Relaxed structures from a DFT study of Zn at the Σ11 (332)[1-10] symmetric tilt grain boundary in bcc Mo

They can include metastable forms and reference structures, such as a clean host or a free molecule. Learned potentials proposed many of the starting structures, and made any amorphous part.

A periodic cell (Mo151Zn), relaxed in r2SCAN with the first 24 atoms held:
152
Lattice="8.9117 5.225 0 -8.9117 5.225 0 0 0 25.9668" pbc="T T T"
Mo 0 1.098 0.653
Mo -4.456 6.323 0.653
Mo 0 6.323 0.653
Mo 4.456 6.323 0.653
Mo -6.684 4.911 0.96
Mo -2.228 4.911 0.96
Mo 2.228 4.911 0.96
Mo 6.684 4.911 0.96
Mo -4.456 3.46 1.868
Mo 0 3.46 1.868
Mo 4.456 3.46 1.868
Mo 0 8.685 1.868
Mo 0 0.848 24.099
Mo -4.456 6.073 24.099
Mo 0 6.073 24.099
Mo 4.456 6.073 24.099
Mo -2.228 2.299 25.007
Mo 2.228 2.299 25.007
Mo -2.228 7.524 25.007
Mo 2.228 7.524 25.007
Mo -4.456 3.711 25.314
Mo 0 3.711 25.314
Mo 4.456 3.711 25.314
Mo 0 8.936 25.314
Mo -2.229 2.033 2.458
Mo 2.228 2.036 2.462
Mo -2.229 7.259 2.461
Mo 2.228 7.258 2.459
Mo -0.001 0.589 3.15
Mo -4.456 5.814 3.151
Mo 0.003 5.814 3.151
Mo 4.457 5.811 3.152
Mo -6.685 4.407 3.785
Mo -2.225 4.407 3.785
Mo 2.226 4.407 3.789
Mo 6.687 4.407 3.789
Mo -4.454 2.975 4.498
Mo 0.001 2.975 4.497
Mo 4.458 2.977 4.493
Mo 0.001 8.2 4.496
Mo -2.227 1.558 5.144
Mo 2.226 1.553 5.138
Mo -2.22 6.779 5.138
Mo 2.234 6.783 5.146
Mo 0.012 0.127 5.834
Mo -4.453 5.343 5.814
Mo 4.459 5.348 5.821
Mo -0.006 5.353 5.833
Mo -6.687 3.926 6.488
Mo -2.217 3.927 6.489
Mo 2.23 3.929 6.489
Mo 6.691 3.93 6.49
Mo -4.452 7.728 7.112
Mo 0.002 2.495 7.167
Mo 0.009 7.721 7.167
Mo 4.462 7.708 7.172
Mo 2.232 6.307 7.842
Mo 6.689 6.308 7.842
Mo -6.645 6.315 7.876
Mo -2.258 6.315 7.875
Mo -4.449 4.839 8.461
Mo 4.463 4.823 8.515
Mo 0.011 4.872 8.495
Mo 0.003 10.096 8.494
Mo -2.216 3.444 9.198
Mo 2.203 3.47 9.193
Mo -2.189 8.695 9.193
Mo 2.231 8.669 9.198
Zn -4.449 7.239 9.734
Mo 0.003 2.039 9.843
Mo 0.01 7.263 9.841
Mo 4.462 7.262 9.837
Mo -6.697 5.822 10.54
Mo -2.198 5.822 10.539
Mo 2.236 5.824 10.527
Mo 6.694 5.823 10.526
Mo -4.446 4.43 11.081
Mo 0.008 4.404 11.131
Mo 4.463 4.4 11.127
Mo 0.01 9.628 11.131
Mo -2.222 2.948 12.001
Mo 2.249 2.939 11.98
Mo -2.238 8.165 11.977
Mo 2.233 8.169 11.999
Mo 0.004 1.539 12.346
Mo -4.448 6.713 12.343
Mo 0.008 6.763 12.347
Mo 4.464 6.77 12.323
Mo -4.461 4.125 13.612
Mo 0.001 4.109 13.639
Mo 4.454 4.126 13.619
Mo -0.005 9.335 13.64
Mo -6.686 5.526 13.931
Mo -2.229 5.523 13.929
Mo 2.229 5.528 13.928
Mo 6.681 5.528 13.93
Mo -4.459 6.979 14.845
Mo -0.002 1.742 14.867
Mo -0.006 6.967 14.867
Mo 4.452 6.981 14.853
Mo -2.233 3.182 15.43
Mo 2.229 3.183 15.429
Mo -2.233 8.407 15.429
Mo 2.227 8.407 15.432
Mo -4.457 4.631 16.123
Mo -0.001 4.627 16.134
Mo 4.454 4.631 16.123
Mo -0.002 9.851 16.135
Mo -6.684 6.038 16.765
Mo -2.235 6.037 16.765
Mo 2.226 6.037 16.766
Mo 6.679 6.037 16.765
Mo -0.001 2.245 17.477
Mo -4.457 7.471 17.474
Mo -0.001 7.469 17.477
Mo 4.455 7.47 17.473
Mo -2.232 3.669 18.121
Mo 2.227 3.668 18.122
Mo -2.232 8.893 18.122
Mo 2.227 8.893 18.122
Mo -4.457 5.098 18.801
Mo -0.002 5.097 18.801
Mo 4.455 5.098 18.799
Mo -0.001 10.322 18.802
Mo -6.686 6.524 19.474
Mo -2.229 6.524 19.474
Mo 2.227 6.524 19.473
Mo 6.682 6.524 19.474
Mo -4.458 2.726 20.146
Mo -0.002 2.726 20.146
Mo 4.454 2.725 20.144
Mo -0.002 7.951 20.146
Mo -6.685 4.155 20.823
Mo -2.229 4.155 20.824
Mo 2.228 4.155 20.823
Mo 6.683 4.155 20.823
Mo -0.003 0.354 21.474
Mo -4.458 5.579 21.473
Mo -0.001 5.58 21.474
Mo 4.453 5.579 21.473
Mo -2.228 1.786 22.18
Mo 2.228 1.786 22.181
Mo -2.228 7.012 22.181
Mo 2.228 7.011 22.181
Mo -4.458 3.196 22.817
Mo -0.002 3.196 22.817
Mo 4.455 3.196 22.817
Mo -0.001 8.421 22.817
Mo -6.685 4.642 23.513
Mo -2.229 4.642 23.512
Mo 2.228 4.642 23.513
Mo 6.683 4.642 23.514

A slab (Mo151Zn), relaxed in r2SCAN with the first 24 atoms held:
152
Lattice="8.9117 5.225 0 -8.9117 5.225 0 0 0 37.54" pbc="T T F"
Mo -0.002 0.821 16.909
Mo -4.458 6.046 16.909
Mo -0.002 6.046 16.909
Mo 4.454 6.046 16.909
Mo -2.23 2.281 17.808
Mo 2.226 2.281 17.808
Mo -2.23 7.506 17.808
Mo 2.226 7.506 17.808
Mo -4.458 3.699 18.123
Mo -0.002 3.699 18.123
Mo 4.454 3.699 18.123
Mo -0.002 8.924 18.123
Mo -0.002 1.111 19.419
Mo -4.458 6.336 19.419
Mo -0.002 6.336 19.419
Mo 4.454 6.336 19.419
Mo -6.686 4.928 19.713
Mo -2.23 4.928 19.713
Mo 2.226 4.928 19.713
Mo 6.682 4.928 19.713
Mo -4.458 3.476 20.641
Mo -0.002 3.476 20.641
Mo 4.454 3.476 20.641
Mo -0.002 8.701 20.641
Mo -4.458 4.199 6.487
Mo -0.002 4.199 6.487
Mo 4.453 4.199 6.487
Mo -0.002 9.424 6.487
Mo -6.687 5.54 7.047
Mo -2.231 5.54 7.047
Mo 2.225 5.54 7.047
Mo 6.681 5.54 7.047
Mo -0.002 1.807 7.621
Mo -4.458 7.032 7.621
Mo -0.002 7.032 7.621
Mo 4.454 7.032 7.621
Mo -2.228 3.155 8.181
Mo 2.228 3.154 8.181
Mo -2.228 8.379 8.181
Mo 2.228 8.379 8.181
Mo -4.457 4.621 8.91
Mo -0.001 4.621 8.91
Mo 4.455 4.621 8.91
Mo -0.001 9.846 8.91
Mo -6.685 6.01 9.57
Mo -2.229 6.01 9.57
Mo 2.226 6.01 9.57
Mo 6.682 6.01 9.57
Mo 0 2.244 10.252
Mo -4.456 7.469 10.252
Mo 0 7.469 10.252
Mo 4.455 7.468 10.252
Mo -2.231 3.654 10.927
Mo 2.225 3.654 10.927
Mo -2.231 8.879 10.927
Mo 2.225 8.879 10.927
Mo -4.457 5.084 11.63
Mo -0.001 5.084 11.631
Mo 4.455 5.084 11.63
Mo -0.001 10.309 11.631
Mo -6.686 6.516 12.287
Mo -2.231 6.516 12.287
Mo 2.226 6.516 12.287
Mo 6.681 6.516 12.287
Mo -4.459 2.72 12.956
Mo -0.003 2.72 12.956
Mo 4.453 2.719 12.956
Mo -0.003 7.944 12.956
Mo -6.686 4.139 13.64
Mo -2.23 4.139 13.64
Mo 2.226 4.138 13.641
Mo 6.682 4.138 13.641
Mo -0.003 0.335 14.276
Mo -4.459 5.561 14.276
Mo -0.003 5.56 14.276
Mo 4.453 5.561 14.277
Mo -2.23 1.766 14.979
Mo 2.226 1.766 14.98
Mo -2.231 6.991 14.98
Mo 2.225 6.991 14.979
Mo -4.459 3.173 15.62
Mo -0.003 3.174 15.62
Mo 4.453 3.174 15.621
Mo -0.003 8.399 15.62
Mo -6.687 4.621 16.31
Mo -2.231 4.621 16.31
Mo 2.225 4.621 16.311
Mo 6.681 4.621 16.31
Mo -2.231 2.044 21.227
Mo 2.224 2.043 21.22
Mo -2.23 7.268 21.218
Mo 2.224 7.269 21.228
Mo 0 0.599 21.923
Mo -4.46 5.821 21.922
Mo -0.007 5.824 21.924
Mo 4.452 5.824 21.917
Mo -6.687 4.415 22.561
Mo -2.23 4.416 22.561
Mo 2.225 4.414 22.561
Mo 6.682 4.414 22.561
Mo -4.458 2.982 23.267
Mo -0.003 2.983 23.261
Mo 4.453 2.985 23.251
Mo -0.005 8.209 23.261
Mo -2.233 1.561 23.897
Mo 2.235 1.566 23.909
Mo -2.239 6.79 23.908
Mo 2.227 6.787 23.898
Mo -0.001 0.144 24.581
Mo -4.46 5.368 24.587
Mo -0.002 5.368 24.582
Mo 4.453 5.356 24.588
Mo -6.688 3.937 25.25
Mo -2.228 3.938 25.251
Mo 2.224 3.936 25.252
Mo 6.682 3.936 25.255
Mo -0.003 2.505 25.905
Mo -4.456 7.732 25.941
Mo -0.001 7.732 25.904
Mo 4.456 7.738 25.915
Mo -6.691 6.295 26.612
Mo -2.224 6.297 26.611
Mo 2.23 6.302 26.612
Mo 6.68 6.303 26.609
Mo -4.457 4.883 27.287
Mo -0.004 4.893 27.293
Mo 4.455 4.891 27.282
Mo 0.006 10.117 27.294
Mo -2.222 3.438 27.968
Mo 2.211 3.434 27.976
Mo -2.211 8.661 27.975
Mo 2.22 8.66 27.967
Mo -0.003 2.034 28.617
Mo -4.455 7.274 28.566
Mo 0.001 7.258 28.617
Mo 4.458 7.251 28.631
Mo -6.618 5.839 29.396
Mo -2.293 5.838 29.393
Mo 2.244 5.812 29.357
Mo 6.668 5.812 29.353
Mo -4.457 4.399 29.897
Mo 4.457 4.4 29.922
Mo 0.003 4.466 29.906
Mo -0.005 9.692 29.907
Mo -2.214 2.977 30.489
Mo 2.144 3.003 30.489
Mo -2.145 8.229 30.491
Mo 2.211 8.2 30.487
Mo -0.02 1.618 31.042
Mo 0.009 6.845 31.042
Mo 4.455 6.832 31.048
Zn -4.457 6.862 31.13

A slab (Mo151Zn), relaxed in r2SCAN with the first 24 atoms held:
152
Lattice="8.9117 5.225 0 -8.9117 5.225 0 0 0 37.54" pbc="T T F"
Mo -0.002 0.821 16.909
Mo -4.458 6.046 16.909
Mo -0.002 6.046 16.909
Mo 4.454 6.046 16.909
Mo -2.23 2.281 17.808
Mo 2.226 2.281 17.808
Mo -2.23 7.506 17.808
Mo 2.226 7.506 17.808
Mo -4.458 3.699 18.123
Mo -0.002 3.699 18.123
Mo 4.454 3.699 18.123
Mo -0.002 8.924 18.123
Mo -0.002 1.111 19.419
Mo -4.458 6.336 19.419
Mo -0.002 6.336 19.419
Mo 4.454 6.336 19.419
Mo -6.686 4.928 19.713
Mo -2.23 4.928 19.713
Mo 2.226 4.928 19.713
Mo 6.682 4.928 19.713
Mo -4.458 3.476 20.641
Mo -0.002 3.476 20.641
Mo 4.454 3.476 20.641
Mo -0.002 8.701 20.641
Mo -4.458 4.199 6.488
Mo -0.002 4.199 6.488
Mo 4.454 4.199 6.488
Mo -0.002 9.424 6.488
Mo -6.687 5.54 7.047
Mo -2.231 5.54 7.047
Mo 2.225 5.54 7.047
Mo 6.681 5.54 7.047
Mo -0.002 1.807 7.621
Mo -4.458 7.032 7.621
Mo -0.002 7.032 7.621
Mo 4.454 7.032 7.621
Mo -2.228 3.154 8.181
Mo 2.228 3.154 8.181
Mo -2.228 8.379 8.181
Mo 2.228 8.379 8.181
Mo -4.457 4.621 8.911
Mo -0.001 4.621 8.911
Mo 4.455 4.621 8.911
Mo -0.001 9.846 8.911
Mo -6.685 6.01 9.57
Mo -2.229 6.01 9.57
Mo 2.226 6.01 9.57
Mo 6.682 6.01 9.57
Mo 0 2.244 10.252
Mo -4.456 7.468 10.252
Mo 0 7.468 10.252
Mo 4.456 7.468 10.252
Mo -2.231 3.654 10.928
Mo 2.225 3.654 10.928
Mo -2.231 8.879 10.928
Mo 2.225 8.879 10.928
Mo -4.457 5.084 11.631
Mo -0.001 5.084 11.631
Mo 4.455 5.084 11.63
Mo -0.001 10.309 11.631
Mo -6.686 6.515 12.287
Mo -2.231 6.516 12.287
Mo 2.226 6.515 12.287
Mo 6.681 6.515 12.287
Mo -4.459 2.719 12.956
Mo -0.003 2.719 12.956
Mo 4.453 2.719 12.957
Mo -0.003 7.944 12.957
Mo -6.686 4.138 13.641
Mo -2.23 4.138 13.641
Mo 2.226 4.138 13.641
Mo 6.682 4.138 13.641
Mo -0.003 0.335 14.276
Mo -4.459 5.56 14.276
Mo -0.003 5.56 14.276
Mo 4.453 5.56 14.276
Mo -2.23 1.765 14.979
Mo 2.225 1.765 14.98
Mo -2.23 6.99 14.979
Mo 2.226 6.99 14.979
Mo -4.459 3.173 15.62
Mo -0.003 3.173 15.62
Mo 4.453 3.173 15.619
Mo -0.003 8.398 15.619
Mo -6.687 4.621 16.311
Mo -2.231 4.621 16.311
Mo 2.225 4.621 16.311
Mo 6.681 4.621 16.311
Mo -2.231 2.047 21.222
Mo 2.224 2.045 21.23
Mo -2.231 7.267 21.226
Mo 2.225 7.269 21.231
Mo -0.004 0.597 21.921
Mo -4.459 5.822 21.921
Mo -0.003 5.822 21.921
Mo 4.453 5.822 21.92
Mo -6.686 4.414 22.559
Mo -2.23 4.412 22.562
Mo 2.224 4.413 22.56
Mo 6.682 4.416 22.551
Mo -4.457 2.982 23.265
Mo -0.006 2.983 23.266
Mo 4.456 2.985 23.27
Mo -0.007 8.209 23.27
Mo -2.23 1.556 23.901
Mo 2.224 1.562 23.899
Mo -2.23 6.787 23.9
Mo 2.229 6.787 23.9
Mo 0 0.138 24.584
Mo -4.461 5.364 24.584
Mo -0.001 5.364 24.586
Mo 4.451 5.363 24.584
Mo -6.684 3.935 25.252
Mo -2.231 3.943 25.26
Mo 2.221 3.936 25.254
Mo 6.681 3.932 25.264
Mo -0.005 2.504 25.915
Mo -4.465 7.72 25.902
Mo 0.006 7.721 25.902
Mo 4.46 7.729 25.916
Mo -6.682 6.295 26.618
Mo -2.232 6.298 26.606
Mo 2.222 6.297 26.618
Mo 6.681 6.306 26.608
Mo -4.454 4.884 27.299
Mo -0.005 4.884 27.3
Mo 4.449 4.884 27.285
Mo 0.006 10.108 27.286
Mo -2.229 8.678 27.887
Mo -2.229 3.428 27.974
Mo 2.225 3.42 27.968
Mo 2.228 8.645 27.969
Mo -0.011 2.029 28.634
Mo -4.412 7.276 28.642
Mo -0.048 7.276 28.642
Mo 4.465 7.253 28.633
Mo -6.678 5.8 29.348
Mo 2.221 5.799 29.347
Mo 6.683 5.758 29.327
Mo -2.23 5.771 29.378
Mo 4.433 4.433 29.905
Mo -4.468 4.453 29.933
Mo 0.009 4.454 29.933
Mo 0.02 9.661 29.907
Mo 2.232 2.931 30.492
Mo -2.233 2.952 30.503
Mo 2.219 8.155 30.49
Zn -2.23 8.279 30.584
Mo -0.02 1.597 31.047
Mo -4.513 6.823 31.039
Mo 0.049 6.82 31.038
Mo 4.469 6.82 31.047

A slab (Mo152Zn), relaxed in r2SCAN with the first 24 atoms held:
153
Lattice="8.9117 5.225 0 -8.9117 5.225 0 0 0 37.54" pbc="T T F"
Mo -0.002 0.821 16.909
Mo -4.458 6.046 16.909
Mo -0.002 6.046 16.909
Mo 4.454 6.046 16.909
Mo -2.23 2.281 17.808
Mo 2.226 2.281 17.808
Mo -2.23 7.506 17.808
Mo 2.226 7.506 17.808
Mo -4.458 3.699 18.123
Mo -0.002 3.699 18.123
Mo 4.454 3.699 18.123
Mo -0.002 8.924 18.123
Mo -0.002 1.111 19.419
Mo -4.458 6.336 19.419
Mo -0.002 6.336 19.419
Mo 4.454 6.336 19.419
Mo -6.686 4.928 19.713
Mo -2.23 4.928 19.713
Mo 2.226 4.928 19.713
Mo 6.682 4.928 19.713
Mo -4.458 3.476 20.641
Mo -0.002 3.476 20.641
Mo 4.454 3.476 20.641
Mo -0.002 8.701 20.641
Mo -4.458 4.199 6.487
Mo -0.002 4.199 6.487
Mo 4.453 4.198 6.487
Mo -0.002 9.424 6.487
Mo -6.687 5.54 7.046
Mo -2.231 5.54 7.046
Mo 2.225 5.54 7.046
Mo 6.681 5.54 7.046
Mo -0.002 1.807 7.62
Mo -4.458 7.032 7.62
Mo -0.002 7.032 7.62
Mo 4.454 7.032 7.62
Mo -2.228 3.154 8.18
Mo 2.228 3.154 8.18
Mo -2.228 8.379 8.18
Mo 2.228 8.379 8.18
Mo -4.457 4.621 8.91
Mo -0.001 4.621 8.91
Mo 4.455 4.621 8.91
Mo -0.001 9.846 8.91
Mo -6.685 6.01 9.569
Mo -2.229 6.01 9.569
Mo 2.227 6.01 9.569
Mo 6.682 6.01 9.569
Mo 0 2.243 10.252
Mo -4.456 7.468 10.252
Mo 0 7.468 10.252
Mo 4.456 7.468 10.251
Mo -2.231 3.654 10.927
Mo 2.225 3.654 10.927
Mo -2.231 8.879 10.927
Mo 2.225 8.879 10.927
Mo -4.457 5.084 11.63
Mo -0.001 5.084 11.63
Mo 4.455 5.084 11.63
Mo -0.001 10.309 11.63
Mo -6.686 6.515 12.287
Mo -2.23 6.515 12.287
Mo 2.225 6.515 12.287
Mo 6.681 6.515 12.287
Mo -4.459 2.719 12.956
Mo -0.003 2.72 12.956
Mo 4.453 2.719 12.956
Mo -0.003 7.944 12.956
Mo -6.686 4.138 13.64
Mo -2.23 4.138 13.64
Mo 2.226 4.138 13.64
Mo 6.682 4.138 13.64
Mo -0.003 0.335 14.276
Mo -4.459 5.56 14.276
Mo -0.003 5.56 14.276
Mo 4.453 5.56 14.276
Mo -2.23 1.765 14.979
Mo 2.226 1.765 14.979
Mo -2.23 6.99 14.979
Mo 2.225 6.99 14.979
Mo -4.459 3.173 15.619
Mo -0.003 3.173 15.62
Mo 4.453 3.173 15.619
Mo -0.003 8.398 15.62
Mo -6.687 4.621 16.311
Mo -2.231 4.621 16.31
Mo 2.225 4.621 16.31
Mo 6.681 4.621 16.311
Mo -2.231 2.046 21.228
Mo 2.225 2.046 21.228
Mo -2.232 7.271 21.228
Mo 2.226 7.271 21.228
Mo -0.004 0.598 21.921
Mo -4.459 5.823 21.92
Mo -0.003 5.823 21.919
Mo 4.453 5.823 21.921
Mo -6.686 4.416 22.56
Mo -2.23 4.414 22.558
Mo 2.225 4.414 22.559
Mo 6.681 4.416 22.559
Mo -4.458 2.986 23.266
Mo -0.003 2.985 23.267
Mo 4.451 2.985 23.265
Mo -0.003 8.21 23.262
Mo -2.229 1.562 23.899
Mo 2.225 1.562 23.899
Mo -2.23 6.788 23.898
Mo 2.225 6.788 23.898
Mo -0.004 0.142 24.585
Mo -4.46 5.366 24.583
Mo -0.003 5.369 24.583
Mo 4.454 5.366 24.583
Mo -6.687 3.938 25.255
Mo -2.231 3.936 25.262
Mo 2.226 3.937 25.259
Mo 6.681 3.938 25.254
Mo -0.001 2.507 25.913
Mo -4.458 7.731 25.911
Mo -0.002 7.735 25.915
Mo 4.454 7.73 25.911
Mo -6.688 6.303 26.615
Mo -2.236 6.302 26.614
Mo 2.229 6.301 26.61
Mo 6.682 6.303 26.616
Mo -4.46 4.889 27.288
Mo -0.001 4.893 27.274
Mo 4.459 4.889 27.288
Mo -0.002 10.12 27.291
Mo -2.238 3.434 27.959
Mo 2.231 3.431 27.965
Mo -2.232 8.659 27.976
Mo 2.23 8.661 27.974
Mo -0.001 2.042 28.633
Mo -4.468 7.269 28.636
Mo -0.002 7.271 28.616
Mo 4.464 7.268 28.635
Mo -2.248 5.811 29.334
Mo 2.248 5.818 29.329
Mo -6.68 5.8 29.363
Mo 6.677 5.8 29.367
Mo -4.455 4.453 29.929
Mo 0.006 4.464 29.901
Mo 4.45 4.457 29.928
Mo -0.001 9.668 29.921
Mo -2.231 2.955 30.531
Mo 2.211 2.969 30.529
Mo -2.225 8.172 30.495
Mo 2.223 8.175 30.495
Mo -0.003 1.624 31.078
Mo -0.001 6.764 31.051
Mo 4.449 6.846 31.071
Mo -4.464 6.853 31.063
Zn -0.219 3.969 32.389
